Relaxed structures: AgAl3As2Se2

In AgAl3As2Se2, one Se atom in 8 was replaced by P, S or I. All runs used one cell of 32 atoms, in which the atoms and the lattice relaxed.

AgAl3As2Se2 (P-4m2), relaxed in vdW-DF3-opt1 (Quantum ESPRESSO):
{"group": "P-4m2", "cell": {"a": 3.999, "c": 11.87}, "sites": [["Ag", "1a", 0, 0, 0], ["Al", "1d", 0, 0, 0.5], ["Al", "2f", 0.5, 0.5, 0.2601], ["As", "2g", 0, 0.5, 0.3795], ["Se", "2g", 0, 0.5, 0.8571]]}

AgAl3As2Se2 (P-4m2), relaxed in HSE12 (our DFT code):
{"group": "P-4m2", "cell": {"a": 3.988, "c": 11.984}, "sites": [["Ag", "1a", 0, 0, 0], ["Al", "1d", 0, 0, 0.5], ["Al", "2f", 0.5, 0.5, 0.2628], ["As", "2g", 0, 0.5, 0.381], ["Se", "2g", 0, 0.5, 0.8523]]}

P substituting for Se in AgAl3As2Se2 (P-4m2), 1 in 8, spin-polarized, relaxed in r2SCAN (our DFT code):
32
Lattice="0 7.913 0 -7.9863 0 0 3.9931 3.9565 11.9383" pbc="T T T"
Ag 0 3.999 0.031
Ag 0 7.871 0.031
Se -5.953 3.951 1.726
Se -2.034 3.951 1.726
Se -5.953 7.919 1.726
Se -2.034 7.919 1.726
Al -5.98 1.978 3.134
Al -2.006 1.978 3.134
Al -5.987 5.935 3.117
Al -1.999 5.935 3.117
As 0 1.978 4.54
As -3.993 5.935 4.532
As 0 5.935 4.525
As -3.993 1.978 4.564
Al -3.993 3.973 5.987
Al 0 3.964 5.977
Al -3.993 7.897 5.987
Al 0 7.905 5.977
As -1.994 3.965 7.405
As 1.994 3.965 7.405
As -1.994 7.904 7.405
As 1.994 7.904 7.405
Al -1.991 5.935 8.848
Al 1.991 5.935 8.848
Al -1.959 9.891 8.842
Al 1.959 9.891 8.842
P 0 9.891 10.113
Se -3.993 5.935 10.23
Se -3.993 9.891 10.179
Se 0 5.935 10.313
Ag 0 8.205 11.81
Ag 0 11.578 11.81

P substituting for Se in AgAl3As2Se2 (P-4m2), 1 in 8, spin-polarized, relaxed in PBEsol (our DFT code):
32
Lattice="0 7.9056 0 -7.9761 0 0 3.9881 3.9528 11.8131" pbc="T T T"
Ag 0 3.99 0.024
Ag 0 7.869 0.024
Se -5.948 3.944 1.652
Se -2.028 3.944 1.652
Se -5.948 7.914 1.652
Se -2.028 7.914 1.652
Al -5.982 5.929 3.049
Al -1.994 5.929 3.049
Al -5.975 1.976 3.074
Al -2.001 1.976 3.074
As -3.988 1.976 4.501
As 0 1.976 4.481
As -3.988 5.929 4.459
As 0 5.929 4.461
Al -3.988 3.973 5.921
Al 0 3.962 5.919
Al -3.988 7.886 5.921
Al 0 7.896 5.919
As -1.995 3.959 7.343
As 1.995 3.959 7.343
As -1.995 7.899 7.343
As 1.995 7.899 7.343
Al -1.98 5.929 8.784
Al 1.98 5.929 8.784
Al -1.943 9.882 8.785
Al 1.943 9.882 8.785
Se -3.988 9.882 10.123
P 0 9.882 10.067
Se -3.988 5.929 10.174
Se 0 5.929 10.258
Ag 0 8.164 11.698
Ag 0 11.6 11.698

P substituting for Se in AgAl3As2Se2 (P-4m2), 1 in 8, spin-polarized, relaxed in r2SCAN+D4 (our DFT code):
32
Lattice="0 7.8828 0 -7.9567 0 0 3.9783 3.9414 11.8926" pbc="T T T"
Ag 0 3.985 0.032
Ag 0 7.84 0.032
Se -5.929 3.935 1.713
Se -2.028 3.935 1.713
Se -5.929 7.89 1.713
Se -2.028 7.89 1.713
Al -5.958 1.971 3.12
Al -1.999 1.971 3.12
Al -5.965 5.912 3.1
Al -1.991 5.912 3.1
As -3.978 1.971 4.547
As 0 1.971 4.521
As -3.978 5.912 4.511
As 0 5.912 4.505
Al 0 3.95 5.954
Al -3.978 3.96 5.964
Al -3.978 7.865 5.964
Al 0 7.874 5.954
As -1.986 3.952 7.379
As 1.986 3.952 7.379
As -1.986 7.872 7.379
As 1.986 7.872 7.379
Al -1.982 5.912 8.822
Al 1.982 5.912 8.822
Al -1.954 9.854 8.808
Al 1.954 9.854 8.808
Se -3.978 9.854 10.143
P 0 9.854 10.072
Se -3.978 5.912 10.198
Se 0 5.912 10.285
Ag 0 8.177 11.766
Ag 0 11.53 11.766

S substituting for Se in AgAl3As2Se2 (P-4m2), 1 in 8, relaxed in r2SCAN (our DFT code):
32
Lattice="0 7.9719 0 -7.9513 0 0 3.9756 3.986 11.9022" pbc="T T T"
Ag 0 3.992 0.017
Ag 0 7.966 0.017
Se -5.934 3.994 1.727
Se -2.017 3.994 1.727
Se -5.934 7.964 1.727
Se -2.017 7.964 1.727
Al -5.95 1.993 3.105
Al -2.001 1.993 3.105
Al -5.957 5.979 3.119
Al -1.994 5.979 3.119
As -3.976 1.993 4.544
As 0 1.993 4.512
As 0 5.979 4.527
As -3.976 5.979 4.553
Al 0 3.984 5.948
Al 0 7.974 5.948
Al -3.976 3.982 5.976
Al -3.976 7.976 5.976
As -1.977 3.984 7.394
As 1.977 3.984 7.394
As -1.977 7.974 7.394
As 1.977 7.974 7.394
Al -1.975 5.979 8.807
Al 1.975 5.979 8.807
Al -1.945 9.965 8.81
Al 1.945 9.965 8.81
S 0 9.965 10.058
Se -3.976 5.979 10.177
Se 0 5.979 10.218
Se -3.976 9.965 10.167
Ag 0 8.13 11.816
Ag 0 11.799 11.816

S substituting for Se in AgAl3As2Se2 (P-4m2), 1 in 8, relaxed in PBEsol (our DFT code):
32
Lattice="0 7.9738 0 -7.9523 0 0 3.9761 3.9869 11.7443" pbc="T T T"
Ag 0 3.99 0.024
Ag 0 7.97 0.024
Se -5.928 3.996 1.647
Se -2.024 3.996 1.647
Se -5.928 7.965 1.647
Se -2.024 7.965 1.647
Al -5.949 1.993 3.029
Al -2.003 1.993 3.029
Al -5.956 5.98 3.046
Al -1.996 5.98 3.046
As 0 1.993 4.431
As 0 5.98 4.449
As -3.976 1.993 4.468
As -3.976 5.98 4.48
Al -3.976 3.981 5.9
Al 0 3.983 5.867
Al -3.976 7.979 5.9
Al 0 7.977 5.867
As -1.976 3.983 7.314
As 1.976 3.983 7.314
As -1.976 7.978 7.314
As 1.976 7.978 7.314
Al -1.976 5.98 8.721
Al 1.976 5.98 8.721
Al -1.946 9.967 8.731
Al 1.946 9.967 8.731
S 0 9.967 9.984
Se -3.976 5.98 10.098
Se 0 5.98 10.136
Se -3.976 9.967 10.092
Ag 0 8.121 11.647
Ag 0 11.814 11.647

S substituting for Se in AgAl3As2Se2 (P-4m2), 1 in 8, relaxed in r2SCAN+D4 (our DFT code):
32
Lattice="0 7.9422 0 -7.9218 0 0 3.9609 3.9711 11.8561" pbc="T T T"
Ag 0 3.977 0.018
Ag 0 7.937 0.018
Se -5.911 3.978 1.715
Se -2.011 3.978 1.715
Se -5.911 7.935 1.715
Se -2.011 7.935 1.715
Al -5.928 1.986 3.089
Al -1.994 1.986 3.089
Al -5.935 5.957 3.103
Al -1.987 5.957 3.103
As -3.961 1.986 4.526
As 0 1.986 4.492
As -3.961 5.957 4.533
As 0 5.957 4.507
Al 0 3.969 5.925
Al 0 7.944 5.925
Al -3.961 3.968 5.953
Al -3.961 7.945 5.953
As -1.969 3.97 7.367
As 1.969 3.97 7.367
As -1.969 7.944 7.367
As 1.969 7.944 7.367
Al -1.966 5.957 8.778
Al 1.966 5.957 8.778
Al -1.94 9.928 8.778
Al 1.94 9.928 8.778
S 0 9.928 10.02
Se -3.961 5.957 10.143
Se -3.961 9.928 10.132
Se 0 5.957 10.189
Ag 0 8.107 11.769
Ag 0 11.749 11.769

S substituting for Se in AgAl3As2Se2 (P-4m2), 1 in 8, relaxed in HSE12 (our DFT code):
32
Lattice="0 7.9665 0 -7.9441 0 0 3.9721 3.9833 11.934" pbc="T T T"
Ag 0 3.99 0.015
Ag 0 7.959 0.015
Se -5.931 3.991 1.747
Se -2.013 3.991 1.747
Se -5.931 7.958 1.747
Se -2.013 7.958 1.747
Al -5.947 1.992 3.12
Al -1.997 1.992 3.12
Al -5.951 5.975 3.136
Al -1.993 5.975 3.136
As 0 1.992 4.529
As 0 5.975 4.544
As -3.972 1.992 4.556
As -3.972 5.975 4.571
Al -3.972 3.976 5.991
Al 0 3.981 5.964
Al -3.972 7.973 5.991
Al 0 7.969 5.964
As -1.975 3.978 7.409
As 1.975 3.978 7.409
As -1.975 7.972 7.409
As 1.975 7.972 7.409
Al -1.978 5.975 8.816
Al 1.978 5.975 8.816
Al -1.938 9.958 8.832
Al 1.938 9.958 8.832
S 0 9.958 10.085
Se -3.972 5.975 10.188
Se 0 5.975 10.215
Se -3.972 9.958 10.18
Ag 0 8.089 11.853
Ag 0 11.828 11.853

S substituting for Se in AgAl3As2Se2 (P-4m2), 1 in 8, relaxed in HSE06 (our DFT code):
32
Lattice="0 7.9804 0 -7.958 0 0 3.979 3.9902 11.939" pbc="T T T"
Ag 0 3.997 0.016
Ag 0 7.973 0.016
Se -5.941 3.998 1.743
Se -2.017 3.998 1.743
Se -5.941 7.972 1.743
Se -2.017 7.972 1.743
Al -5.957 1.995 3.119
Al -2.001 1.995 3.119
Al -5.961 5.985 3.135
Al -1.997 5.985 3.135
As 0 1.995 4.529
As 0 5.985 4.544
As -3.979 1.995 4.557
As -3.979 5.985 4.572
Al -3.979 3.983 5.994
Al 0 3.988 5.966
Al -3.979 7.987 5.994
Al 0 7.983 5.966
As -1.979 3.985 7.413
As 1.979 3.985 7.413
As -1.979 7.986 7.413
As 1.979 7.986 7.413
Al -1.981 5.985 8.822
Al 1.981 5.985 8.822
Al -1.942 9.976 8.837
Al 1.942 9.976 8.837
S 0 9.976 10.093
Se -3.979 5.985 10.197
Se 0 5.985 10.225
Se -3.979 9.976 10.189
Ag 0 8.106 11.856
Ag 0 11.845 11.856

I substituting for Se in AgAl3As2Se2 (P-4m2), 1 in 8, relaxed in r2SCAN (our DFT code):
32
Lattice="0 7.9721 0 -8.1737 0 0 4.0869 3.9861 11.9384" pbc="T T T"
Ag 0 0.064 0.007
Ag 0 3.922 0.007
Ag -4.087 0.476 0.264
Ag -4.087 3.51 0.264
Se -6.182 3.983 1.759
Se -1.992 3.983 1.759
Se -6.182 7.976 1.759
Se -1.992 7.976 1.759
Al -6.151 1.993 3.16
Al -2.023 1.993 3.16
Al -6.138 5.979 3.156
Al -2.036 5.979 3.156
As -4.087 1.993 4.499
As -4.087 5.979 4.507
As 0 5.979 4.546
As 0 1.993 4.554
Al -4.087 3.981 5.933
Al -4.087 7.977 5.933
Al 0 3.983 5.978
Al 0 7.975 5.978
As -2.061 3.998 7.333
As 2.061 3.998 7.333
As -2.061 7.96 7.333
As 2.061 7.96 7.333
Al -2.25 9.965 8.696
Al 2.25 9.965 8.696
Al -2.079 5.979 8.778
Al 2.079 5.979 8.778
Se -4.087 5.979 10.146
Se 0 5.979 10.079
Se -4.087 9.965 10.218
I 0 9.965 10.275

I substituting for Se in AgAl3As2Se2 (P-4m2), 1 in 8, relaxed in PBEsol (our DFT code):
32
Lattice="0 7.9706 0 -8.1729 0 0 4.0865 3.9853 11.7881" pbc="T T T"
Ag 0 0.046 0.003
Ag 0 3.939 0.003
Ag -4.086 0.448 0.268
Ag -4.086 3.537 0.268
Se -6.186 3.981 1.68
Se -1.987 3.981 1.68
Se -6.186 7.974 1.68
Se -1.987 7.974 1.68
Al -6.149 1.993 3.086
Al -2.024 1.993 3.086
Al -6.135 5.978 3.082
Al -2.038 5.978 3.082
As -4.086 1.993 4.426
As -4.086 5.978 4.434
As 0 1.993 4.479
As 0 5.978 4.465
Al -4.086 3.98 5.86
Al 0 3.984 5.899
Al -4.086 7.976 5.86
Al 0 7.972 5.899
As -2.058 4.002 7.258
As 2.058 4.002 7.258
As -2.058 7.954 7.258
As 2.058 7.954 7.258
Al -2.241 9.963 8.618
Al 2.241 9.963 8.618
Al -2.081 5.978 8.707
Al 2.081 5.978 8.707
Se 0 5.978 10.004
Se -4.086 5.978 10.081
Se -4.086 9.963 10.144
I 0 9.963 10.2

I substituting for Se in AgAl3As2Se2 (P-4m2), 1 in 8, relaxed in vdW-DF3-opt1 (Quantum ESPRESSO):
32
Lattice="0 7.9938 0 -8.1794 0 0 4.0897 3.9969 11.8901" pbc="T T T"
Ag -4.09 0.47 0.276
Ag -4.09 3.526 0.276
Se -6.195 3.994 1.708
Se -1.984 3.994 1.708
Se -6.195 7.997 1.708
Se -1.984 7.997 1.708
Al -6.157 1.998 3.114
Al -2.023 1.998 3.114
Al -6.14 5.995 3.11
Al -2.039 5.995 3.11
As -4.09 1.998 4.466
As 0 1.998 4.523
As -4.09 5.995 4.476
As 0 5.995 4.509
Al -4.09 3.992 5.907
Al 0 3.996 5.948
Al -4.09 7.999 5.907
Al 0 7.995 5.948
As -2.06 4.016 7.321
As 2.06 4.016 7.321
As -2.06 7.974 7.321
As 2.06 7.974 7.321
Al -2.228 9.992 8.684
Al 2.228 9.992 8.684
Al -2.086 5.995 8.783
Al 2.086 5.995 8.783
Se 0 5.995 10.077
Se -4.09 5.995 10.16
Se -4.09 9.992 10.202
I 0 9.992 10.303
Ag -4.09 4.035 11.884
Ag -4.09 7.955 11.884

I substituting for Se in AgAl3As2Se2 (P-4m2), 1 in 8, relaxed in r2SCAN+D4 (our DFT code):
32
Lattice="0 7.9402 0 -8.1368 0 0 4.0684 3.9701 11.8933" pbc="T T T"
Ag 0 0.063 0.006
Ag 0 3.907 0.006
Ag -4.068 0.469 0.257
Ag -4.068 3.501 0.257
Se -6.154 3.968 1.746
Se -1.982 3.968 1.746
Se -6.154 7.942 1.746
Se -1.982 7.942 1.746
Al -6.123 1.985 3.144
Al -2.014 1.985 3.144
Al -6.11 5.955 3.143
Al -2.027 5.955 3.143
As -4.068 1.985 4.479
As 0 1.985 4.533
As -4.068 5.955 4.491
As 0 5.955 4.528
Al -4.068 3.964 5.911
Al -4.068 7.947 5.911
Al 0 3.966 5.954
Al 0 7.944 5.954
As -2.051 3.981 7.309
As 2.051 3.981 7.309
As -2.051 7.93 7.309
As 2.051 7.93 7.309
Al -2.07 5.955 8.745
Al 2.07 5.955 8.745
Al -2.237 9.925 8.67
Al 2.237 9.925 8.67
Se 0 5.955 10.039
Se -4.068 5.955 10.112
Se -4.068 9.925 10.188
I 0 9.925 10.253

I substituting for Se in AgAl3As2Se2 (P-4m2), 1 in 8, relaxed in HSE06 (our DFT code):
32
Lattice="0 7.9959 0 -8.1481 0 0 4.074 3.9979 12.0143" pbc="T T T"
Ag 0 0.059 0.003
Ag 0 3.939 0.003
Ag -4.074 0.411 0.262
Ag -4.074 3.587 0.262
Se -6.167 3.993 1.788
Se -1.981 3.993 1.788
Se -6.167 8.001 1.788
Se -1.981 8.001 1.788
Al -6.128 1.999 3.186
Al -2.02 1.999 3.186
Al -6.12 5.997 3.175
Al -2.028 5.997 3.175
As -4.074 1.999 4.543
As -4.074 5.997 4.541
As 0 1.999 4.595
As 0 5.997 4.575
Al -4.074 3.994 5.972
Al 0 4.005 6.011
Al -4.074 8 5.972
Al 0 7.989 6.011
As -2.053 4.028 7.384
As 2.053 4.028 7.384
As -2.053 7.966 7.384
As 2.053 7.966 7.384
Al -2.272 9.995 8.696
Al 2.272 9.995 8.696
Al -2.058 5.997 8.854
Al 2.058 5.997 8.854
Se -4.074 5.997 10.211
Se 0 5.997 10.186
Se -4.074 9.995 10.264
I 0 9.995 10.279
